Relaxed structures from a DFT study of Mn on Mo's site at the 1/2⟨111⟩ edge dislocation in Mo (Im-3m)

They can include metastable forms and reference structures, such as a clean host or a free molecule. Learned potentials proposed many of the starting structures, and made any amorphous part.

The defect in the dipole's cell (MnMo608), relaxed in PBEsol with the first 428 atoms held:
609
Lattice="39.4671 0 0 0.48 30.9928 -2.5555 0 0 7.6665" pbc="T T T"
Mo 0.737 15.525 -1.279
Mo 3.352 15.666 -1.283
Mo 16.553 15.688 -1.271
Mo 5.978 15.79 -1.285
Mo 13.926 15.808 -1.269
Mo 8.623 15.868 -1.281
Mo 11.278 15.875 -1.274
Mo 0.596 20.058 -1.292
Mo 3.249 20.169 -1.292
Mo 16.651 20.191 -1.264
Mo 5.921 20.255 -1.288
Mo 8.605 20.305 -1.281
Mo 11.294 20.31 -1.274
Mo 13.979 20.27 -1.267
Mo 39.84 24.508 -1.276
Mo 3.116 24.606 -1.279
Mo 16.776 24.633 -1.279
Mo 5.853 24.684 -1.278
Mo 8.585 24.732 -1.278
Mo 11.314 24.739 -1.277
Mo 14.043 24.704 -1.277
Mo 36.798 28.696 -1.271
Mo 39.632 28.833 -1.274
Mo 19.711 28.874 -1.284
Mo 2.982 28.958 -1.275
Mo 16.897 29.002 -1.282
Mo 5.782 29.067 -1.276
Mo 8.563 29.141 -1.276
Mo 14.105 29.103 -1.283
Mo 11.332 29.156 -1.281
Mo 7.921 9.15 -0.061
Mo 0.536 0.027 -0.001
Mo 17.433 0.123 -0.001
Mo 3.369 0.162 -0.002
Mo 6.193 0.287 -0.003
Mo 14.602 0.259 -0.001
Mo 8.998 0.365 -0.001
Mo 11.792 0.355 -0.001
Mo 26 4.092 0.002
Mo 28.751 4.053 -0.001
Mo 31.499 4.063 -0.003
Mo 34.255 4.121 -0.004
Mo 23.237 4.174 0.003
Mo 37.024 4.211 -0.005
Mo 0.342 4.321 -0.009
Mo 20.457 4.281 0.006
Mo 3.151 4.448 -0.015
Mo 17.654 4.41 0.012
Mo 6.005 4.602 -0.018
Mo 14.806 4.567 0.015
Mo 11.882 4.737 0
Mo 8.942 4.756 -0.001
Mo 26.061 8.509 -0.007
Mo 28.769 8.474 -0.003
Mo 31.477 8.481 0.001
Mo 34.185 8.527 0.005
Mo 23.36 8.578 -0.009
Mo 36.887 8.604 0.007
Mo 20.668 8.673 -0.008
Mo 39.581 8.703 0.005
Mo 2.783 8.817 0
Mo 17.996 8.785 -0.003
Mo 15.368 8.926 0.015
Mo 5.402 8.957 -0.021
Mo 10.372 9.237 0.008
Mo 36.768 13.08 0.011
Mo 20.845 13.179 -0.012
Mo 39.395 13.207 0.009
Mo 2.541 13.349 0.006
Mo 18.233 13.32 -0.008
Mo 5.145 13.5 0.004
Mo 15.631 13.474 -0.004
Mo 7.76 13.626 0.002
Mo 13.021 13.609 -0.001
Mo 10.391 13.67 0
Mo 39.271 17.75 -0.011
Mo 2.426 17.883 -0.013
Mo 5.066 17.995 -0.012
Mo 15.719 17.981 0.014
Mo 7.724 18.072 -0.007
Mo 10.396 18.096 0.002
Mo 13.065 18.064 0.01
Mo 39.064 22.264 -0.007
Mo 2.286 22.367 -0.008
Mo 15.813 22.448 0.007
Mo 4.986 22.452 -0.007
Mo 7.693 22.509 -0.004
Mo 10.401 22.529 0.001
Mo 13.109 22.507 0.004
Mo 38.8 26.642 0.008
Mo 2.124 26.756 0.004
Mo 4.898 26.854 0.002
Mo 7.657 26.924 0.001
Mo 10.407 26.95 0
Mo 13.156 26.926 -0.003
Mo 15.914 26.857 -0.004
Mo 35.763 30.797 -0.001
Mo 21.696 30.924 -0.001
Mo 38.594 30.931 -0.001
Mo 12.836 9.119 0.058
Mo 4.847 6.682 1.25
Mo 7.726 6.818 1.226
Mo 30.587 1.847 1.276
Mo 25.041 1.926 1.281
Mo 27.819 1.855 1.279
Mo 33.362 1.905 1.274
Mo 22.242 2.038 1.281
Mo 36.157 2.006 1.274
Mo 38.969 2.127 1.272
Mo 19.421 2.17 1.283
Mo 2.33 2.26 1.269
Mo 16.58 2.319 1.285
Mo 5.179 2.408 1.269
Mo 8.033 2.543 1.271
Mo 13.721 2.477 1.281
Mo 10.875 2.571 1.279
Mo 25.12 6.316 1.276
Mo 27.85 6.268 1.276
Mo 30.578 6.262 1.276
Mo 33.309 6.298 1.277
Mo 22.385 6.396 1.278
Mo 36.044 6.367 1.277
Mo 19.643 6.496 1.283
Mo 38.785 6.46 1.275
Mo 2.066 6.567 1.267
Mo 16.886 6.612 1.296
Mo 14.068 6.742 1.31
Mo 11.056 6.852 1.3
Mo 27.882 10.699 1.27
Mo 30.571 10.69 1.277
Mo 33.258 10.725 1.284
Mo 22.534 10.842 1.262
Mo 25.2 10.752 1.264
Mo 35.934 10.801 1.29
Mo 38.594 10.906 1.29
Mo 1.764 11.03 1.288
Mo 19.887 10.957 1.265
Mo 17.268 11.093 1.27
Mo 4.369 11.178 1.281
Mo 14.681 11.264 1.281
Mo 6.945 11.353 1.271
Mo 12.107 11.42 1.286
Mo 9.524 11.462 1.274
Mo 38.463 15.43 1.279
Mo 1.608 15.573 1.275
Mo 17.425 15.642 1.284
Mo 4.225 15.71 1.271
Mo 6.857 15.822 1.271
Mo 14.804 15.772 1.287
Mo 9.509 15.879 1.276
Mo 12.163 15.86 1.284
Mo 1.477 20.097 1.264
Mo 4.138 20.201 1.263
Mo 14.872 20.248 1.29
Mo 6.814 20.276 1.27
Mo 9.502 20.311 1.276
Mo 12.19 20.302 1.284
Mo 1.288 24.542 1.279
Mo 4.029 24.635 1.277
Mo 6.765 24.704 1.276
Mo 9.495 24.739 1.278
Mo 12.223 24.732 1.278
Mo 14.953 24.684 1.278
Mo 37.745 28.743 1.284
Mo 1.106 28.876 1.282
Mo 3.917 28.997 1.28
Mo 17.833 28.961 1.272
Mo 6.712 29.097 1.28
Mo 12.255 29.145 1.275
Mo 15.033 29.074 1.272
Mo 9.486 29.154 1.278
Mo 37.95 4.246 2.55
Mo 1.275 4.361 2.545
Mo 4.096 4.495 2.539
Mo 6.971 4.659 2.537
Mo 26.964 8.493 2.55
Mo 21.564 8.639 2.547
Mo 24.26 8.552 2.547
Mo 6.254 9.014 2.521
Mo 8.748 9.203 2.507
Mo 19.102 13.271 2.546
Mo 0.676 17.796 2.544
Mo 3.303 17.923 2.542
Mo 5.95 18.025 2.544
Mo 0.491 22.3 2.548
Mo 3.185 22.398 2.547
Mo 5.887 22.475 2.549
Mo 1.48 0.072 2.554
Mo 18.378 0.075 2.554
Mo 4.312 0.206 2.554
Mo 15.544 0.216 2.554
Mo 7.13 0.321 2.553
Mo 12.727 0.331 2.556
Mo 9.93 0.373 2.554
Mo 24.16 4.143 2.558
Mo 26.917 4.074 2.557
Mo 29.666 4.051 2.554
Mo 32.417 4.078 2.552
Mo 35.176 4.148 2.552
Mo 21.386 4.243 2.561
Mo 18.592 4.365 2.566
Mo 15.761 4.51 2.57
Mo 12.871 4.684 2.567
Mo 9.923 4.78 2.555
Mo 29.671 8.472 2.554
Mo 32.38 8.492 2.558
Mo 35.087 8.55 2.561
Mo 37.787 8.635 2.562
Mo 1.008 8.739 2.56
Mo 18.882 8.746 2.551
Mo 3.665 8.86 2.552
Mo 16.235 8.876 2.562
Mo 13.665 9.045 2.599
Mo 11.18 9.222 2.593
Mo 35.006 13.008 2.566
Mo 37.646 13.12 2.566
Mo 0.801 13.253 2.564
Mo 3.409 13.399 2.561
Mo 16.498 13.422 2.551
Mo 6.015 13.547 2.559
Mo 13.892 13.569 2.553
Mo 8.635 13.652 2.557
Mo 11.269 13.661 2.556
Mo 16.6 17.945 2.569
Mo 13.952 18.041 2.567
Mo 8.614 18.086 2.55
Mo 11.287 18.092 2.56
Mo 16.712 22.421 2.562
Mo 8.596 22.52 2.553
Mo 11.304 22.526 2.557
Mo 14.012 22.491 2.56
Mo 39.732 26.682 2.562
Mo 3.05 26.791 2.558
Mo 16.837 26.826 2.55
Mo 5.819 26.882 2.557
Mo 8.574 26.938 2.556
Mo 11.323 26.948 2.554
Mo 14.074 26.907 2.552
Mo 36.706 30.841 2.555
Mo 39.539 30.976 2.555
Mo 28.742 1.844 3.833
Mo 25.969 1.896 3.836
Mo 31.511 1.86 3.83
Mo 34.292 1.935 3.829
Mo 23.177 1.997 3.836
Mo 37.092 2.045 3.829
Mo 20.364 2.124 3.837
Mo 0.443 2.17 3.827
Mo 3.277 2.308 3.824
Mo 17.53 2.267 3.84
Mo 14.674 2.425 3.839
Mo 6.132 2.458 3.825
Mo 8.98 2.568 3.826
Mo 11.822 2.555 3.837
Mo 26.031 6.296 3.831
Mo 28.759 6.262 3.831
Mo 31.488 6.269 3.831
Mo 34.22 6.318 3.832
Mo 23.297 6.366 3.832
Mo 36.957 6.397 3.832
Mo 0.233 6.494 3.828
Mo 20.558 6.461 3.835
Mo 2.987 6.605 3.816
Mo 17.809 6.572 3.845
Mo 5.788 6.724 3.801
Mo 8.73 6.847 3.791
Mo 26.093 10.73 3.821
Mo 28.778 10.691 3.827
Mo 31.467 10.697 3.834
Mo 34.152 10.747 3.842
Mo 23.421 10.809 3.817
Mo 36.823 10.834 3.845
Mo 20.767 10.916 3.819
Mo 39.476 10.945 3.845
Mo 18.138 11.045 3.824
Mo 2.636 11.076 3.842
Mo 5.231 11.236 3.833
Mo 15.54 11.203 3.832
Mo 7.805 11.399 3.826
Mo 12.967 11.376 3.841
Mo 10.387 11.468 3.835
Mo 39.334 15.478 3.833
Mo 2.48 15.62 3.828
Mo 18.296 15.595 3.837
Mo 15.679 15.732 3.841
Mo 5.101 15.752 3.825
Mo 7.739 15.848 3.828
Mo 13.045 15.837 3.841
Mo 10.394 15.881 3.835
Mo 39.184 20.016 3.82
Mo 2.362 20.134 3.819
Mo 5.028 20.23 3.821
Mo 15.762 20.221 3.846
Mo 7.709 20.293 3.827
Mo 10.398 20.313 3.834
Mo 13.085 20.288 3.841
Mo 38.925 24.473 3.838
Mo 2.202 24.575 3.833
Mo 4.942 24.661 3.832
Mo 7.675 24.72 3.832
Mo 10.405 24.741 3.833
Mo 13.133 24.72 3.833
Mo 15.864 24.66 3.832
Mo 38.689 28.789 3.839
Mo 2.045 28.918 3.836
Mo 18.771 28.919 3.827
Mo 4.851 29.034 3.835
Mo 15.964 29.04 3.828
Mo 7.638 29.122 3.835
Mo 13.179 29.128 3.829
Mo 10.409 29.159 3.832
Mo 15.018 6.695 3.86
Mo 12.106 6.833 3.881
Mo 19.324 0.027 5.11
Mo 2.425 0.117 5.11
Mo 5.254 0.248 5.109
Mo 16.488 0.17 5.109
Mo 8.065 0.348 5.109
Mo 13.663 0.298 5.111
Mo 10.86 0.369 5.109
Mo 25.081 4.116 5.113
Mo 27.834 4.061 5.111
Mo 30.582 4.054 5.108
Mo 33.335 4.097 5.107
Mo 22.313 4.207 5.115
Mo 36.099 4.179 5.106
Mo 19.526 4.322 5.119
Mo 38.878 4.283 5.103
Mo 2.211 4.403 5.099
Mo 5.047 4.546 5.093
Mo 16.71 4.458 5.126
Mo 13.843 4.626 5.127
Mo 7.948 4.712 5.099
Mo 10.895 4.772 5.108
Mo 25.16 8.528 5.103
Mo 27.866 8.482 5.106
Mo 30.574 8.474 5.11
Mo 33.283 8.508 5.114
Mo 22.462 8.607 5.102
Mo 35.988 8.576 5.117
Mo 19.774 8.708 5.104
Mo 38.685 8.668 5.117
Mo 1.898 8.776 5.114
Mo 17.114 8.829 5.112
Mo 4.54 8.907 5.101
Mo 14.512 8.981 5.139
Mo 7.095 9.082 5.061
Mo 9.574 9.234 5.087
Mo 35.888 13.042 5.121
Mo 19.972 13.224 5.099
Mo 38.521 13.163 5.121
Mo 1.672 13.3 5.119
Mo 4.277 13.45 5.115
Mo 17.365 13.37 5.104
Mo 14.762 13.523 5.107
Mo 6.886 13.59 5.114
Mo 12.146 13.64 5.111
Mo 9.513 13.667 5.112
Mo 38.4 17.703 5.101
Mo 1.55 17.84 5.099
Mo 17.478 17.906 5.124
Mo 4.184 17.96 5.098
Mo 14.837 18.013 5.123
Mo 6.836 18.051 5.101
Mo 9.504 18.094 5.109
Mo 12.177 18.081 5.118
Mo 1.388 22.334 5.103
Mo 4.085 22.426 5.103
Mo 6.79 22.494 5.105
Mo 9.499 22.527 5.11
Mo 12.207 22.519 5.113
Mo 14.913 22.471 5.117
Mo 37.864 26.6 5.121
Mo 1.196 26.72 5.116
Mo 3.974 26.824 5.113
Mo 17.761 26.792 5.105
Mo 6.739 26.905 5.112
Mo 9.491 26.947 5.111
Mo 12.239 26.94 5.108
Mo 14.993 26.884 5.107
Mo 34.821 30.755 5.111
Mo 37.65 30.886 5.111
Mo 20.75 30.972 5.11
Mo 12.011 9.179 5.168
Mo 6.746 6.771 6.35
Mo 29.665 1.842 6.388
Mo 26.895 1.872 6.391
Mo 32.435 1.88 6.385
Mo 24.11 1.959 6.391
Mo 35.223 1.969 6.385
Mo 21.304 2.08 6.392
Mo 38.03 2.085 6.383
Mo 1.385 2.214 6.382
Mo 18.477 2.218 6.394
Mo 4.227 2.357 6.38
Mo 15.628 2.372 6.396
Mo 7.084 2.505 6.384
Mo 12.77 2.521 6.391
Mo 9.927 2.575 6.386
Mo 24.209 6.34 6.387
Mo 26.94 6.28 6.386
Mo 29.668 6.26 6.387
Mo 32.398 6.281 6.387
Mo 35.132 6.341 6.387
Mo 21.472 6.427 6.389
Mo 37.871 6.428 6.387
Mo 1.149 6.53 6.381
Mo 18.727 6.533 6.397
Mo 3.913 6.644 6.367
Mo 15.956 6.653 6.412
Mo 13.098 6.794 6.433
Mo 9.837 6.851 6.375
Mo 26.987 10.712 6.378
Mo 29.674 10.688 6.385
Mo 32.363 10.709 6.392
Mo 24.31 10.779 6.374
Mo 35.044 10.772 6.399
Mo 21.649 10.878 6.373
Mo 37.71 10.868 6.401
Mo 0.888 10.987 6.401
Mo 19.011 11 6.377
Mo 3.505 11.125 6.396
Mo 16.403 11.146 6.383
Mo 6.089 11.297 6.385
Mo 13.826 11.325 6.396
Mo 8.665 11.438 6.381
Mo 11.248 11.452 6.396
Mo 37.592 15.383 6.391
Mo 28.078 24.055 -1.369
Mo 19.164 15.546 -1.277
Mo 29.655 19.547 -1.281
Mo 27.094 19.629 -1.295
Mo 32.227 19.642 -1.274
Mo 24.522 19.783 -1.288
Mo 34.812 19.792 -1.281
Mo 37.422 19.933 -1.289
Mo 21.929 19.952 -1.273
Mo 19.304 20.085 -1.267
Mo 25.099 24.28 -1.315
Mo 22.283 24.423 -1.297
Mo 37.088 24.394 -1.265
Mo 19.523 24.54 -1.286
Mo 28.265 28.427 -1.282
Mo 31.103 28.438 -1.272
Mo 25.425 28.547 -1.285
Mo 33.954 28.557 -1.271
Mo 22.562 28.72 -1.286
Mo 31.394 24.163 -1.218
Mo 34.3 24.284 -1.248
Mo 26.378 21.911 -0.082
Mo 28.788 12.911 -0.006
Mo 31.46 12.919 0.003
Mo 26.12 12.956 -0.014
Mo 34.121 12.983 0.009
Mo 23.472 13.053 -0.016
Mo 28.796 17.344 -0.005
Mo 26.17 17.414 0
Mo 31.427 17.368 -0.005
Mo 34.042 17.477 -0.006
Mo 23.566 17.568 0
Mo 36.653 17.614 -0.008
Mo 20.965 17.725 0.006
Mo 18.352 17.864 0.011
Mo 28.827 21.776 -0.021
Mo 33.775 22.009 0.027
Mo 23.834 22.113 -0.022
Mo 36.389 22.146 0.002
Mo 21.193 22.255 -0.001
Mo 18.512 22.363 0.005
Mo 30.18 26.225 -0.004
Mo 27.26 26.26 -0.016
Mo 33.128 26.363 0.017
Mo 24.349 26.463 -0.016
Mo 35.989 26.512 0.016
Mo 21.499 26.629 -0.014
Mo 18.693 26.755 -0.008
Mo 30.144 30.628 -0.001
Mo 27.352 30.658 -0.001
Mo 32.946 30.687 0.001
Mo 24.54 30.771 -0.001
Mo 31.264 21.826 0.071
Mo 26.065 24.216 1.238
Mo 27.909 15.134 1.271
Mo 30.563 15.131 1.278
Mo 25.266 15.222 1.265
Mo 33.212 15.191 1.282
Mo 35.842 15.302 1.281
Mo 22.644 15.352 1.27
Mo 20.034 15.498 1.276
Mo 27.942 19.563 1.272
Mo 30.515 19.564 1.289
Mo 25.373 19.711 1.266
Mo 33.095 19.676 1.286
Mo 35.68 19.839 1.272
Mo 22.795 19.898 1.278
Mo 20.182 20.043 1.287
Mo 38.3 19.976 1.266
Mo 17.538 20.159 1.291
Mo 29.22 24.133 1.287
Mo 32.394 24.202 1.32
Mo 35.238 24.32 1.304
Mo 23.213 24.381 1.252
Mo 38.008 24.433 1.286
Mo 20.439 24.504 1.267
Mo 17.692 24.605 1.275
Mo 29.21 28.419 1.278
Mo 26.377 28.495 1.27
Mo 32.051 28.47 1.28
Mo 34.906 28.604 1.286
Mo 23.518 28.662 1.27
Mo 20.663 28.824 1.27
Mo 27.008 12.936 2.543
Mo 24.352 13.016 2.54
Mo 21.717 13.134 2.541
Mo 37.523 17.661 2.547
Mo 27.19 21.828 2.5
Mo 24.694 22.057 2.53
Mo 25.323 26.388 2.543
Mo 22.443 26.579 2.54
Mo 19.626 26.717 2.546
Mo 29.679 12.906 2.553
Mo 32.348 12.936 2.561
Mo 29.675 17.332 2.552
Mo 27.046 17.382 2.554
Mo 32.3 17.398 2.553
Mo 24.434 17.516 2.558
Mo 34.914 17.52 2.551
Mo 21.834 17.675 2.56
Mo 19.225 17.82 2.565
Mo 29.606 21.769 2.622
Mo 32.081 21.89 2.625
Mo 34.633 22.057 2.575
Mo 22.077 22.212 2.552
Mo 37.275 22.186 2.555
Mo 19.408 22.33 2.56
Mo 28.241 26.226 2.554
Mo 31.183 26.267 2.558
Mo 34.091 26.417 2.574
Mo 36.931 26.557 2.568
Mo 28.284 30.637 2.555
Mo 31.076 30.638 2.556
Mo 25.481 30.728 2.554
Mo 33.884 30.721 2.556
Mo 22.651 30.867 2.555
Mo 28.794 15.126 3.828
Mo 31.448 15.143 3.836
Mo 26.144 15.186 3.823
Mo 34.09 15.225 3.839
Mo 23.516 15.306 3.822
Mo 36.716 15.344 3.836
Mo 20.903 15.449 3.829
Mo 28.792 19.554 3.836
Mo 26.232 19.66 3.83
Mo 33.949 19.737 3.837
Mo 23.662 19.848 3.834
Mo 36.549 19.888 3.826
Mo 21.058 19.999 3.84
Mo 18.423 20.123 3.846
Mo 27.078 24.112 3.806
Mo 24.151 24.334 3.803
Mo 21.361 24.465 3.82
Mo 18.606 24.573 3.829
Mo 30.156 28.421 3.838
Mo 27.323 28.455 3.828
Mo 33.003 28.511 3.838
Mo 24.473 28.603 3.825
Mo 35.856 28.652 3.841
Mo 21.611 28.773 3.826
Mo 31.371 19.595 3.85
Mo 30.411 24.16 3.858
Mo 33.358 24.245 3.873
Mo 36.167 24.357 3.853
Mo 27.898 12.919 5.102
Mo 30.57 12.911 5.112
Mo 25.235 12.984 5.095
Mo 33.236 12.956 5.118
Mo 22.592 13.091 5.096
Mo 30.549 17.346 5.107
Mo 27.919 17.357 5.109
Mo 33.173 17.434 5.106
Mo 25.304 17.467 5.113
Mo 22.7 17.622 5.113
Mo 35.784 17.568 5.105
Mo 20.097 17.774 5.119
Mn 27.985 21.663 5.08
Mo 25.605 22.013 5.065
Mo 35.496 22.105 5.119
Mo 22.972 22.166 5.101
Mo 38.165 22.225 5.107
Mo 20.306 22.293 5.113
Mo 17.613 22.394 5.116
Mo 29.213 26.201 5.109
Mo 26.289 26.321 5.096
Mo 32.163 26.315 5.131
Mo 23.395 26.523 5.095
Mo 35.043 26.467 5.128
Mo 20.559 26.675 5.099
Mo 29.214 30.627 5.111
Mo 26.417 30.689 5.109
Mo 32.009 30.657 5.112
Mo 23.597 30.818 5.111
Mo 30.321 21.831 5.165
Mo 32.88 21.964 5.157
Mo 29.679 15.123 6.386
Mo 27.027 15.158 6.379
Mo 32.331 15.165 6.393
Mo 24.388 15.259 6.377
Mo 34.967 15.261 6.393
Mo 21.773 15.401 6.382
